Relaxed structures from a DFT study of Al on Hf's site in a stack of amorphous HfO2 between TiN(001) electrodes with 5.2 more O per nm²

They can include metastable forms and reference structures, such as a clean host or a free molecule. Learned potentials proposed many of the starting structures, and made any amorphous part.

A periodic cell (AlHf52N65O118Ti65), relaxed in r2SCAN:
301
Lattice="10.79 0 0 0 10.79 0 0.7237 -0.3621 28.615" pbc="T T T"
Ti 10.104 3.145 0.042
N 2.128 10.234 0.028
Ti 4.365 10.682 0.016
N 3.912 1.928 0.109
N 5.552 4.395 0.149
N 9.686 5.221 0.076
N 3.013 6.087 0.091
N 7.222 6.893 0.121
Ti 2.499 8.192 0.053
N 8.878 9.39 0.106
N 6.364 0.281 0.192
N 10.481 1.105 0.218
N 7.997 2.737 0.219
N 1.374 3.556 0.19
N 0.534 7.726 0.157
N 4.784 8.588 0.165
Ti 6.406 0.295 2.225
N 8.44 0.672 2.218
Ti 10.475 1.051 2.235
N 1.799 1.503 2.179
Ti 3.922 1.931 2.22
N 5.955 2.334 2.231
Ti 7.99 2.734 2.226
N 10.094 3.164 2.198
Ti 1.399 3.56 2.246
N 3.466 3.997 2.167
Ti 5.55 4.384 2.22
N 7.62 4.824 2.192
Ti 9.683 5.255 2.246
N 0.965 5.654 2.188
Ti 3.031 6.068 2.217
N 5.129 6.491 2.181
Ti 7.234 6.902 2.232
N 9.269 7.317 2.189
Ti 0.506 7.761 2.218
N 2.62 8.162 2.158
Ti 4.74 8.579 2.201
N 6.803 8.985 2.187
Ti 8.887 9.4 2.213
N 0.13 9.812 2.248
Ti 2.151 10.237 2.207
N 4.287 10.642 2.17
Ti 1.802 1.503 4.313
N 3.88 1.922 4.334
Ti 10.098 3.16 4.32
N 1.389 3.582 4.347
Ti 3.469 3.989 4.305
N 5.54 4.406 4.326
Ti 7.617 4.819 4.334
N 9.689 5.245 4.332
Ti 0.97 5.658 4.322
N 3.049 6.072 4.312
Ti 5.124 6.489 4.327
N 7.203 6.906 4.319
N 0.556 7.739 4.338
Ti 2.639 8.161 4.31
N 4.709 8.57 4.319
Ti 6.781 8.99 4.333
N 8.857 9.4 4.341
N 2.216 10.23 4.322
Ti 4.29 10.646 4.294
N 6.37 0.266 4.355
Ti 8.44 0.681 4.368
N 10.514 1.094 4.355
Ti 5.958 2.329 4.357
N 8.026 2.749 4.352
Ti 9.275 7.328 4.357
Ti 0.135 9.822 4.381
Ti 1.402 3.568 6.447
Ti 5.542 4.369 6.429
Ti 9.702 5.225 6.438
Ti 3.04 6.042 6.413
Ti 7.212 6.91 6.413
Ti 0.568 7.747 6.449
Ti 4.712 8.604 6.426
N 4.296 10.647 6.439
Ti 6.342 0.272 6.49
N 8.441 0.684 6.503
Ti 10.529 1.121 6.464
N 1.806 1.516 6.475
Ti 3.869 1.919 6.473
N 5.955 2.327 6.491
Ti 8.042 2.734 6.469
N 10.11 3.171 6.469
N 3.468 3.987 6.455
N 7.62 4.826 6.473
N 0.977 5.658 6.472
N 5.127 6.481 6.456
N 9.28 7.335 6.495
N 2.64 8.156 6.466
N 6.773 8.987 6.491
Ti 8.823 9.428 6.464
N 10.94 9.823 6.507
Ti 2.254 10.263 6.452
N 10.547 1.113 8.539
N 3.853 1.934 8.511
N 8.028 2.765 8.517
N 5.572 4.382 8.485
N 9.671 5.264 8.483
N 3.048 6.036 8.461
N 7.21 6.9 8.467
N 4.693 8.563 8.51
N 2.249 10.255 8.514
N 6.353 0.263 8.591
N 1.412 3.581 8.56
Ti 5.141 6.421 8.58
N 0.591 7.769 8.553
N 8.826 9.412 8.56
Ti 7.658 4.851 8.72
Ti 1.002 5.643 8.725
Ti 9.23 7.37 8.678
Ti 2.715 8.151 8.669
Ti 10.973 9.85 8.664
Ti 5.988 2.348 8.83
Ti 6.695 8.949 8.804
Ti 8.459 0.686 8.887
Ti 1.768 1.527 8.917
Ti 10.097 3.183 8.895
Ti 3.457 3.969 8.897
Ti 4.257 -0.037 9.059
O 5.121 6.117 10.414
O 0.732 5.798 10.49
O 2.759 7.971 10.512
O 0.312 9.791 10.518
O 8.626 0.888 10.616
O 5.835 2.508 10.588
O 10.003 3.46 10.591
O 7.681 4.933 10.597
O 9.38 7.408 10.565
O 6.466 8.581 10.594
O 4.146 0.333 10.738
O 3.694 3.801 10.658
O 1.743 1.448 10.762
Hf 0.744 7.846 11.255
Hf 5.842 4.415 11.469
Hf 9.647 5.294 11.593
Hf 4.477 7.503 11.769
Hf 7.988 8.535 11.958
Hf 3.614 2.043 12.062
Hf 0.835 0.155 12.173
O 7.32 10.472 12.425
Hf 8.311 1.458 12.558
O 7.18 3.089 12.676
O 10.934 6.599 12.686
O 9.795 9.043 12.684
O 1.618 9.106 12.663
O 8.35 6.574 12.816
O 5.657 6.137 12.889
O 3.009 6.775 12.873
O 10.303 1.408 13.041
O 4.708 3.698 13.044
O 4.509 9.049 12.981
O 2.253 3.431 13.095
O 2.404 0.843 13.209
O 9.885 4.191 13.173
O 4.849 1.206 13.581
O 7.001 8.329 13.724
Hf 3.231 5.086 14.032
Hf 6.033 10.168 14.024
Hf 9.821 7.527 14.131
Hf 0.518 3.298 14.182
Al 6.938 6.469 14.246
Hf 2.807 8.595 14.284
O 7.394 1.173 14.496
Hf 6.11 2.985 14.535
O 7.128 4.722 14.822
O 1.413 4.965 15.004
O 0.825 7.821 15.012
Hf 3.211 0.932 15.233
O 4.311 9.872 15.241
O 1.81 10.117 15.264
O 3.186 6.896 15.421
O 4.495 4.722 15.495
O 8.616 6.546 15.461
O 9.243 8.961 15.47
O 1.612 2.134 15.633
O 10.034 0.715 15.899
O 10.008 3.375 15.863
O 6.192 7.104 15.948
O 4.769 2.152 15.969
O 6.759 9.923 15.993
Hf 10.953 9.601 16.338
Hf 8.555 4.639 16.395
Hf 8.126 0.75 16.529
O 7.301 2.787 16.452
Hf 1.347 6.481 16.592
Hf 4.602 6.262 16.949
Hf 7.799 8.178 16.896
O 3.407 0.347 17.242
Hf 11.053 2.076 17.191
O 10.443 5.556 17.21
Hf 4.992 9.784 17.299
O 4.003 8.155 17.525
O 0.616 8.071 17.558
Hf 5.621 2.706 17.733
O 8.93 9.859 17.741
O 0.701 0.129 17.895
O 6.447 0.771 17.945
O 5.742 4.709 17.909
O 2.719 5.774 17.898
O 9.249 1.672 18.154
O 8.128 6.659 18.181
O 8.336 4.32 18.384
O 6.433 8.763 18.408
O 1.732 2.266 18.605
Hf 2.61 0.449 19.085
Hf 9.889 5.959 19.098
O 4.473 1.966 19.276
O 10.616 3.921 19.369
O 4.904 6.454 19.378
O 4.52 10.177 19.438
Hf 10.026 10.463 19.395
Hf 6.825 5.447 19.604
O 6.739 2.812 19.723
Hf 8.818 2.845 19.865
O 9.679 8.281 19.852
Hf 6.254 0.61 20.015
Hf 2.921 6.071 19.981
O 0.908 6.494 19.997
O 1.312 9.896 19.974
Hf 5.253 8.315 20.224
O 2.949 4.081 20.289
O 8.283 0.639 20.352
O 10.56 1.497 20.457
Hf 1.197 2.995 20.517
O 8.663 5.064 20.645
O 7.143 7.267 20.562
O 3.047 7.976 20.76
O 2.612 1.441 20.929
Hf 0.784 8.294 21.042
Hf 4.497 2.986 21.079
O 5.653 4.656 21.332
O 6.415 9.705 21.27
O 10.137 9.864 21.514
Hf 8.487 8.441 21.608
O 5.511 1.346 21.793
O 8.904 2.864 21.975
O 0.625 4.264 22.056
O 9.866 7.111 22.148
O 2.98 5.91 22.169
O 5.216 7.418 22.158
Hf 9.578 0.937 22.34
O 3.817 9.973 22.382
Hf 9.434 4.987 22.645
Hf 2.734 0.808 22.894
O 3.387 2.869 22.859
O 8.196 10.242 22.943
O 0.699 1.38 23.003
Hf 3.454 7.854 23.045
O 1.386 8.351 22.998
Hf 5.757 -0.263 23.197
Hf 5.852 5.625 23.152
O 7.72 5.959 23.2
Hf 1.988 4.787 23.508
O 6.32 3.715 24.163
O 10.912 5.735 24.19
O 6.859 1.036 24.349
O 4.228 0.953 24.372
O 9.257 3.901 24.414
O 3.878 4.614 24.447
O 6.634 9.124 24.436
O 9.428 1.194 24.51
O 1.827 -0.069 24.568
O 2.411 6.676 24.638
O 4.984 6.801 24.591
O 9.691 8.851 24.624
O 4.105 9.088 24.64
O 1.206 3.342 24.836
Hf 11.246 7.729 24.767
Hf 4.71 2.832 24.973
Hf 8.317 10.173 25.093
Hf 11.374 1.441 25.202
Hf 7.838 2.612 25.166
Hf 10.475 4.596 25.942
Hf 5.621 8.261 25.951
Hf 3.682 5.817 26.098
Hf 3.02 9.982 26.051
O 1.266 8.875 26.362
O 6.145 2.488 26.458
O 10.18 6.668 26.561
O 10.237 -0.155 26.719
O 8.066 1.043 26.727
O 2.284 1.063 26.734
O 4.021 3.782 26.739
O 8.461 4.185 26.725
O 1.693 5.257 26.748
O 7.538 8.828 26.73
O 10.661 2.679 26.806
O 5.712 6.26 26.805
O 3.615 7.848 26.809
O 4.996 10.148 26.786
Ti 11.369 9.59 28.011
Ti 6.704 1.933 28.126
Ti 9.127 0.434 28.205
Ti 10.024 6.888 28.361
Ti 8.302 4.426 28.507
Ti 7.564 8.629 28.547
Ti 2.478 1.161 28.569
Ti 4.197 3.591 28.566
Ti 1.691 5.256 28.578
Ti 5.906 6.133 28.597

A periodic cell (AlHf52N65O118Ti65), relaxed in HSE06:
301
Lattice="10.79 0 0 0 10.79 0 0.7237 -0.3621 28.615" pbc="T T T"
Ti 1.74 1.526 0.006
Ti 3.475 3.957 0.013
Ti 0.967 5.583 0.008
Ti 5.175 6.503 0.016
Ti 10.091 3.139 0.077
N 9.688 5.214 0.123
N 7.21 6.887 0.148
Ti 2.464 8.15 0.094
N 8.862 9.375 0.138
N 2.122 10.214 0.074
Ti 4.35 10.654 0.051
N 6.348 0.268 0.225
N 3.897 1.917 0.158
N 7.987 2.737 0.249
N 1.371 3.537 0.225
N 5.547 4.413 0.201
N 3.003 6.076 0.15
N 0.535 7.695 0.197
N 4.781 8.589 0.198
N 10.463 1.1 0.258
N 8.429 0.666 2.223
N 1.788 1.485 2.199
Ti 3.95 1.914 2.247
N 5.952 2.328 2.202
N 10.092 3.162 2.219
N 3.454 3.989 2.181
N 7.619 4.824 2.205
N 0.962 5.64 2.206
N 5.118 6.495 2.208
N 9.258 7.303 2.188
N 2.609 8.16 2.178
Ti 4.751 8.601 2.241
N 6.796 8.975 2.205
Ti 8.887 9.358 2.247
Ti 2.125 10.222 2.238
N 4.28 10.632 2.184
Ti 6.408 0.32 2.259
Ti 10.439 1.017 2.267
Ti 7.948 2.757 2.267
Ti 1.425 3.537 2.287
Ti 5.519 4.346 2.252
Ti 9.707 5.28 2.28
Ti 2.993 6.069 2.26
Ti 7.258 6.873 2.265
Ti 0.471 7.763 2.256
N 0.115 9.807 2.252
Ti 1.752 1.523 4.322
N 3.87 1.918 4.336
Ti 10.087 3.12 4.334
Ti 3.466 4.014 4.308
N 5.541 4.406 4.334
Ti 7.611 4.816 4.339
N 9.676 5.235 4.338
Ti 0.964 5.618 4.324
N 3.047 6.061 4.327
Ti 5.127 6.523 4.334
N 7.194 6.906 4.321
N 0.553 7.73 4.346
Ti 2.682 8.131 4.321
N 4.699 8.567 4.329
Ti 6.727 8.98 4.341
N 8.848 9.4 4.345
N 2.21 10.223 4.326
Ti 4.259 10.602 4.301
N 6.361 0.257 4.358
Ti 8.47 0.683 4.37
N 10.509 1.086 4.355
Ti 5.976 2.312 4.356
N 8.021 2.739 4.354
N 1.383 3.581 4.358
Ti 9.242 7.333 4.362
Ti 0.153 9.854 4.386
Ti 10.504 1.091 6.44
Ti 8.005 2.756 6.441
Ti 1.433 3.551 6.426
Ti 5.502 4.323 6.406
Ti 9.732 5.263 6.42
Ti 2.999 6.046 6.394
N 5.123 6.474 6.446
Ti 7.245 6.879 6.386
Ti 0.535 7.757 6.436
Ti 4.709 8.631 6.402
Ti 8.83 9.391 6.443
Ti 2.24 10.267 6.429
N 4.294 10.639 6.441
Ti 6.343 0.302 6.47
N 8.435 0.682 6.492
N 1.799 1.51 6.474
Ti 3.893 1.904 6.453
N 5.952 2.325 6.496
N 10.108 3.165 6.452
N 3.459 3.983 6.457
N 7.616 4.821 6.467
N 0.978 5.652 6.473
N 9.273 7.331 6.499
N 2.639 8.155 6.464
N 6.769 8.98 6.48
N 10.932 9.825 6.507
N 9.669 5.265 8.45
N 3.041 6.038 8.439
N 7.21 6.896 8.441
N 10.541 1.106 8.516
N 3.854 1.935 8.485
N 8.021 2.763 8.484
N 1.412 3.584 8.532
N 5.569 4.38 8.457
Ti 5.149 6.419 8.546
N 0.585 7.771 8.524
N 4.688 8.559 8.49
N 8.824 9.404 8.527
N 2.24 10.254 8.489
N 6.35 0.267 8.556
Ti 2.726 8.13 8.643
Ti 10.993 9.861 8.642
Ti 7.658 4.853 8.681
Ti 0.995 5.631 8.701
Ti 9.215 7.374 8.655
Ti 8.455 0.676 8.847
Ti 5.991 2.355 8.807
Ti 10.09 3.174 8.841
Ti 6.681 8.937 8.766
Ti 1.764 1.539 8.872
Ti 3.461 3.97 8.868
Ti 4.248 -0.03 9.017
O 0.726 5.801 10.449
O 5.127 6.12 10.378
O 5.833 2.518 10.547
O 10.008 3.459 10.522
O 9.372 7.392 10.527
O 2.746 7.964 10.476
O 6.483 8.584 10.545
O 0.307 9.79 10.486
O 8.592 0.883 10.561
O 3.695 3.804 10.616
O 7.687 4.926 10.55
O 4.157 0.327 10.678
O 1.769 1.454 10.711
Hf 0.725 7.846 11.23
Hf 5.861 4.424 11.44
Hf 9.655 5.274 11.56
Hf 4.468 7.497 11.734
Hf 7.986 8.502 11.931
Hf 3.635 2.055 12.031
Hf 0.878 0.168 12.118
O 7.346 10.443 12.408
Hf 8.323 1.43 12.518
O 7.198 3.066 12.636
O 9.795 8.985 12.643
O 1.622 9.109 12.626
O 10.934 6.578 12.651
O 8.356 6.547 12.794
O 5.663 6.132 12.852
O 3.021 6.774 12.851
O 10.311 1.366 12.98
O 4.734 3.695 13.015
O 4.52 9.033 12.957
O 2.288 3.429 13.083
O 9.92 4.153 13.121
O 2.43 0.851 13.173
O 4.872 1.202 13.547
O 7.011 8.307 13.703
Hf 3.257 5.09 14.015
Hf 6.049 10.149 14
Hf 9.826 7.505 14.104
Hf 0.551 3.304 14.166
Al 6.948 6.453 14.232
Hf 2.811 8.597 14.252
O 7.41 1.159 14.467
Hf 6.141 2.956 14.493
O 7.139 4.706 14.796
O 1.431 4.964 14.976
O 0.833 7.819 14.978
Hf 3.234 0.93 15.209
O 4.328 9.88 15.211
O 1.825 10.114 15.236
O 8.634 6.52 15.445
O 3.191 6.901 15.393
O 4.492 4.737 15.493
O 9.251 8.934 15.453
O 1.629 2.128 15.609
O 10.035 3.364 15.837
O 10.041 0.705 15.879
O 4.796 2.156 15.936
O 6.218 7.097 15.933
O 6.776 9.917 15.974
Hf 10.959 9.592 16.306
O 7.325 2.784 16.424
Hf 8.578 4.623 16.37
Hf 8.137 0.741 16.517
Hf 1.356 6.484 16.563
Hf 4.607 6.281 16.927
Hf 7.812 8.171 16.896
O 3.42 0.352 17.214
Hf 11.07 2.049 17.165
O 10.468 5.535 17.199
Hf 5.009 9.792 17.281
O 0.61 8.062 17.518
O 4.012 8.17 17.481
Hf 5.646 2.737 17.702
O 8.935 9.867 17.721
O 0.703 0.105 17.869
O 6.451 0.783 17.914
O 5.761 4.74 17.903
O 2.728 5.823 17.882
O 9.278 1.671 18.148
O 8.153 6.664 18.201
O 8.38 4.326 18.367
O 6.435 8.759 18.386
O 1.698 2.233 18.625
Hf 2.585 0.418 19.048
Hf 9.919 5.915 19.089
O 4.491 2.004 19.237
O 10.642 3.929 19.428
O 4.908 6.483 19.391
O 4.532 10.189 19.413
Hf 10.018 10.476 19.397
Hf 6.848 5.484 19.588
O 6.77 2.823 19.663
Hf 8.843 2.855 19.864
O 9.659 8.346 19.875
Hf 6.25 0.659 19.976
Hf 2.917 6.111 19.971
O 0.904 6.541 19.994
O 1.268 9.889 19.964
O 2.929 4.112 20.169
Hf 5.261 8.337 20.248
O 8.281 0.669 20.346
O 10.559 1.505 20.483
Hf 1.237 2.971 20.577
O 8.655 5.079 20.64
O 7.14 7.3 20.565
O 3.056 8.011 20.783
O 2.625 1.352 20.883
Hf 4.448 3.036 21.019
Hf 0.76 8.309 21.072
O 6.426 9.759 21.25
O 5.65 4.649 21.343
Hf 8.481 8.461 21.61
O 10.117 9.891 21.559
O 5.503 1.427 21.747
O 8.91 2.883 21.98
O 0.59 4.298 22.051
O 9.874 7.147 22.15
O 2.985 5.922 22.159
O 5.227 7.423 22.18
Hf 9.576 0.96 22.36
O 3.889 9.995 22.457
O 3.078 2.988 22.604
Hf 9.433 4.985 22.658
Hf 2.738 0.83 22.887
O 0.697 1.378 23.025
O 1.397 8.372 23.03
O 8.136 10.298 22.978
Hf 5.83 -0.138 23.15
Hf 3.467 7.86 23.074
Hf 5.864 5.619 23.164
O 7.725 5.98 23.187
Hf 2.019 4.732 23.462
O 4.265 1.152 24.232
O 10.886 5.748 24.207
O 6.404 3.776 24.281
O 6.855 1.133 24.414
O 9.286 3.896 24.441
O 3.919 4.514 24.451
O 6.542 9.234 24.493
O 1.89 -0.001 24.614
O 9.444 1.181 24.556
O 2.406 6.613 24.639
O 4.976 6.789 24.608
O 9.651 8.842 24.65
O 3.983 9.044 24.734
Hf 11.225 7.724 24.759
O 1.204 3.361 24.864
Hf 4.865 2.835 25.126
Hf 8.291 10.179 25.136
Hf 11.396 1.469 25.231
Hf 7.92 2.632 25.264
Hf 10.507 4.613 25.964
Hf 5.567 8.271 25.972
Hf 3.667 5.784 26.095
Hf 2.948 9.931 26.146
O 1.21 8.857 26.396
O 6.23 2.517 26.592
O 10.19 6.66 26.617
O 10.224 -0.181 26.791
O 2.26 1.045 26.806
O 8.082 1.006 26.783
O 10.659 2.683 26.842
O 4.048 3.792 26.806
O 8.501 4.213 26.776
O 1.701 5.237 26.802
O 7.498 8.813 26.762
O 4.937 10.142 26.832
O 5.677 6.267 26.853
O 3.581 7.8 26.87
Ti 11.306 9.606 28.041
Ti 9.108 0.43 28.268
Ti 6.725 1.918 28.253
Ti 10.027 6.86 28.399
Ti 8.299 4.427 28.548
Ti 7.545 8.619 28.568
